Relaxed surfaces of YRuTc (Amm2)

Miller indices refer to the conventional cell with roughly a = 9.0 Å, b = 5.3 Å, c = 9.1 Å. A slab's termination, or an adsorbate's site, needn't be the most stable one. Unless it was free, the lattice is the bulk crystal's, which may come from another functional.

A (011) slab (12 Ru, 12 Tc and 12 Y atoms), relaxed in r2SCAN with the first 12 atoms held:
36
Lattice="5.1386 0 0 0 9.175 0 0 0 27.6223" pbc="T T F"
Tc 5.066 0 12.224
Y 2.49 1.713 12.26
Y 2.49 7.462 12.26
Ru 3.724 4.588 13
Tc 1.178 4.588 13.062
Ru 0.052 2.332 13.751
Ru 0.052 6.843 13.751
Tc 1.354 0 14.557
Tc 3.882 0 14.551
Y 2.677 2.912 15.288
Y 2.677 6.263 15.288
Ru 0.052 4.588 15.398
Y 4.996 1.891 7.544
Y 4.996 7.284 7.544
Tc 2.419 0 7.989
Ru 0.697 4.588 8.475
Tc 3.404 4.588 8.52
Ru 2.414 2.312 9.029
Ru 2.414 6.863 9.029
Tc 3.791 0 9.945
Tc 1.027 0 9.992
Y 4.998 2.923 10.689
Y 4.998 6.252 10.689
Ru 2.356 4.588 10.794
Tc 2.726 0 16.737
Y 0.14 1.756 16.837
Y 0.14 7.419 16.837
Tc 4.211 4.588 17.643
Ru 1.455 4.588 17.739
Ru 2.757 2.323 18.554
Ru 2.757 6.852 18.554
Tc 1.403 0 18.922
Tc 4.208 0 18.954
Ru 3.048 4.588 19.778
Y 0.306 2.787 20.011
Y 0.306 6.388 20.011

A (001) slab (12 Ru, 12 Tc and 12 Y atoms), relaxed in r2SCAN with the first 12 atoms held:
36
Lattice="5.3623 0 0 0 9.175 0 0 0 27.0391" pbc="T T F"
Y 2.681 2.912 12.034
Y 2.681 6.263 12.034
Tc 0 4.588 12.151
Tc 1.367 0 12.781
Tc 3.995 0 12.781
Ru 0 2.332 13.471
Ru 0 6.843 13.471
Ru 1.405 4.588 14.33
Ru 3.957 4.588 14.33
Tc 0 0 15.005
Y 2.681 1.713 14.998
Y 2.681 7.462 14.998
Y 0 2.784 7.506
Y 0 6.391 7.506
Tc 2.681 4.588 7.87
Tc 1.192 0 8.534
Tc 4.17 0 8.534
Ru 2.681 2.353 8.871
Ru 2.681 6.822 8.871
Ru 1.211 4.588 9.849
Ru 4.151 4.588 9.849
Tc 2.681 0 10.606
Y 0 1.74 10.608
Y 0 7.435 10.608
Y 0 2.892 16.419
Y 0 6.283 16.419
Tc 2.681 4.588 16.467
Tc 1.228 0 17.199
Tc 4.134 0 17.199
Ru 2.681 2.26 18.138
Ru 2.681 6.915 18.138
Ru 1.253 4.588 18.479
Ru 4.11 4.588 18.479
Tc 2.681 0 19.148
Y 0 1.85 19.513
Y 0 7.325 19.513

A (211) slab (16 Ru, 16 Tc and 16 Y atoms), relaxed in r2SCAN with the first 18 atoms held:
48
Lattice="5.1386 0 0 -0.4571 12.957 0 0 0 28.0088" pbc="T T F"
Y 2.032 12.82 11.71
Ru 4.734 8.568 11.902
Ru 4.733 11.328 12.329
Ru 2.393 4.904 12.382
Tc 5.066 1.1 12.894
Y 2.22 9.832 13.007
Ru 0.926 7.031 13.443
Tc 3.519 6.987 13.487
Y -0.121 4.229 13.88
Y 2.49 2.288 14.128
Tc 0.897 12.41 14.546
Tc 3.425 12.414 14.542
Y -0.308 9.589 14.949
Ru 2.393 5.338 15.141
Ru 0.052 1.674 15.621
Ru 2.393 8.098 15.568
Tc 2.268 10.827 16.134
Y -0.121 6.602 16.247
Y 2.409 9.092 7.781
Tc 3.327 6.043 8.189
Tc 0.795 6.314 8.186
Y 4.865 3.299 8.33
Ru 1.844 12.279 8.867
Ru -0.246 8.222 9.225
Ru 2.371 1.816 9.289
Y 4.948 0.025 9.647
Tc 2.319 4.446 9.573
Tc 0.788 10.296 10.166
Ru 3.245 10.289 10.214
Y 2.247 7.5 10.67
Y 4.859 5.528 10.884
Tc 1.03 2.7 11.296
Tc 3.745 2.718 11.3
Ru 3.696 3.773 16.74
Tc 1.162 3.757 16.762
Y 2.664 1.006 17.103
Y -0.277 11.991 17.339
Tc 1.157 9.131 17.816
Tc 3.623 9.128 17.867
Y 2.469 6.299 18.252
Ru -0.009 2.052 18.428
Ru 0.025 4.907 18.681
Ru 2.501 11.34 18.758
Tc -0.11 7.645 19.108
Y 2.532 3.163 19.622
Ru 1.545 0.376 19.843
Tc 4.034 0.41 19.811
Y 0.1 10.628 20.278
